Relaxed structures from a DFT study of these cases:
- Al in place of one Si atom in the top plane of the Mo/Si-terminated tetragonal MoSi2(110) surface
- Al in place of one Si atom 2.3 Å below the Mo/Si-terminated tetragonal MoSi2(110) surface
- Al in place of one Si atom 4.5 Å below the Mo/Si-terminated tetragonal MoSi2(110) surface

They can include metastable forms, forms that only their symmetry keeps from distorting, and reference structures, such as a clean host or a free molecule. Many lattices were held, and may come from another functional. Learned potentials proposed many of the starting structures, and made any amorphous part.

A slab (1 Al, 18 Mo and 35 Si atoms), relaxed in rev-vdW-DF2 with the first 18 atoms held:
54
Lattice="7.8727 0 0 -3.9298 6.8142 0 0 0 24.9" pbc="T T F"
Si -0.647 1.121 5.5
Mo 1.969 1.136 5.5
Si 4.585 1.15 5.5
Mo -1.965 3.407 5.5
Si 0.651 3.421 5.5
Si 3.292 3.393 5.5
Si -3.283 5.693 5.5
Si -0.642 5.664 5.5
Mo 1.974 5.678 5.5
Mo 0 0 7.773
Si 2.616 0.014 7.773
Si -1.318 2.286 7.773
Si 1.322 2.257 7.773
Mo 3.938 2.271 7.773
Si -2.612 4.529 7.773
Mo 0.004 4.543 7.773
Si 2.62 4.557 7.773
Si 1.327 6.8 7.773
Mo 1.969 1.136 10.034
Mo -1.965 3.407 10.034
Mo 1.973 5.678 10.034
Si -0.649 1.125 10.052
Si 4.587 1.147 10.051
Si 0.653 3.418 10.051
Si 3.289 3.397 10.05
Si -3.281 5.689 10.05
Si -0.645 5.668 10.05
Si 2.62 0.005 12.323
Si -1.317 2.283 12.328
Si 1.319 2.262 12.318
Mo 3.937 2.272 12.303
Si -2.616 4.537 12.325
Mo 0.004 4.544 12.303
Si 2.626 4.549 12.323
Mo -3.929 6.812 12.302
Si 1.324 6.806 12.318
Mo 1.969 1.133 14.549
Mo 1.976 5.677 14.549
Si -0.651 1.129 14.601
Si 4.579 1.144 14.602
Mo -1.958 3.395 14.554
Si 0.659 3.424 14.602
Si 3.304 3.391 14.629
Si -3.287 5.699 14.637
Si -0.648 5.652 14.629
Mo -0.04 0.069 16.779
Mo 3.891 2.207 16.784
Si 1.325 2.263 16.823
Mo 0.084 4.551 16.784
Si 1.32 6.801 16.823
Si 2.578 0.002 16.852
Si -1.349 2.338 16.87
Si 2.65 4.583 16.851
Al -2.618 4.54 16.996

A slab (1 Al, 18 Mo and 35 Si atoms), relaxed in rev-vdW-DF2 with the first 18 atoms held:
54
Lattice="7.8727 0 0 -3.9298 6.8142 0 0 0 24.9" pbc="T T F"
Si -0.647 1.121 5.5
Mo 1.969 1.136 5.5
Si 4.585 1.15 5.5
Mo -1.965 3.407 5.5
Si 0.651 3.421 5.5
Si 3.292 3.393 5.5
Si -3.283 5.693 5.5
Si -0.642 5.664 5.5
Mo 1.974 5.678 5.5
Mo 0 0 7.773
Si 2.616 0.014 7.773
Si -1.318 2.286 7.773
Si 1.322 2.257 7.773
Mo 3.938 2.271 7.773
Si -2.612 4.529 7.773
Mo 0.004 4.543 7.773
Si 2.62 4.557 7.773
Si 1.327 6.8 7.773
Mo 1.97 1.134 10.033
Mo 5.906 3.406 10.031
Mo 1.975 5.679 10.031
Si 4.589 1.145 10.054
Si 7.222 1.124 10.052
Si 0.654 3.416 10.052
Si 3.291 3.397 10.052
Si -0.646 5.669 10.051
Si 4.592 5.687 10.054
Si 2.615 0.015 12.331
Mo 7.869 0 12.3
Si 1.317 2.267 12.325
Mo 3.939 2.274 12.3
Si 6.558 2.274 12.319
Si -2.601 4.54 12.335
Mo 0.012 4.528 12.278
Si 2.629 4.548 12.319
Si 1.312 6.796 12.334
Si -0.646 1.124 14.613
Mo 1.949 1.171 14.576
Si 4.581 1.159 14.611
Si 3.289 3.393 14.613
Mo 5.892 3.371 14.567
Si 0.631 3.456 14.624
Al -0.654 5.684 14.615
Mo 2.012 5.673 14.567
Si 4.583 5.701 14.611
Mo 7.865 0 16.791
Mo 3.942 2.278 16.791
Si -2.574 4.52 16.839
Si 1.315 6.763 16.839
Si 2.603 0.037 16.875
Si 1.328 2.248 16.865
Si 6.536 2.279 16.857
Mo 0.023 4.51 16.852
Si 2.635 4.569 16.857

A slab (1 Al, 18 Mo and 35 Si atoms), relaxed in rev-vdW-DF2 with the first 18 atoms held:
54
Lattice="7.8727 0 0 -3.9298 6.8142 0 0 0 24.9" pbc="T T F"
Si -0.647 1.121 5.5
Mo 1.969 1.136 5.5
Si 4.585 1.15 5.5
Mo -1.965 3.407 5.5
Si 0.651 3.421 5.5
Si 3.292 3.393 5.5
Si -3.283 5.693 5.5
Si -0.642 5.664 5.5
Mo 1.974 5.678 5.5
Mo 0 0 7.773
Si 2.616 0.014 7.773
Si -1.318 2.286 7.773
Si 1.322 2.257 7.773
Mo 3.938 2.271 7.773
Si -2.612 4.529 7.773
Mo 0.004 4.543 7.773
Si 2.62 4.557 7.773
Si 1.327 6.8 7.773
Mo 1.966 1.136 10.03
Mo -1.964 3.41 10.03
Mo 1.983 5.662 10.004
Si 7.211 1.114 10.068
Si 4.583 1.154 10.058
Si 0.651 3.411 10.051
Si 3.286 3.402 10.053
Si -3.274 5.687 10.051
Si -0.629 5.673 10.068
Si 2.617 0.013 12.325
Al 5.239 0.016 12.329
Si -1.318 2.285 12.325
Si 1.319 2.271 12.325
Mo 3.917 2.309 12.317
Mo -0.015 4.507 12.318
Si 5.251 4.538 12.325
Si 2.606 4.582 12.326
Mo -3.889 6.813 12.318
Mo 1.965 1.136 14.584
Si 7.219 1.107 14.604
Si 4.581 1.158 14.616
Mo -1.962 3.411 14.584
Si 0.649 3.417 14.62
Si 3.292 3.393 14.619
Si -3.278 5.693 14.62
Si -0.626 5.664 14.604
Mo 1.985 5.659 14.619
Mo 0.005 0.003 16.791
Mo 3.941 2.268 16.787
Mo 0.001 4.541 16.791
Si 2.61 0.026 16.86
Si 1.334 2.241 16.869
Si -1.323 2.298 16.86
Si -2.602 4.512 16.869
Si 2.613 4.572 16.875
Si 1.336 6.786 16.88
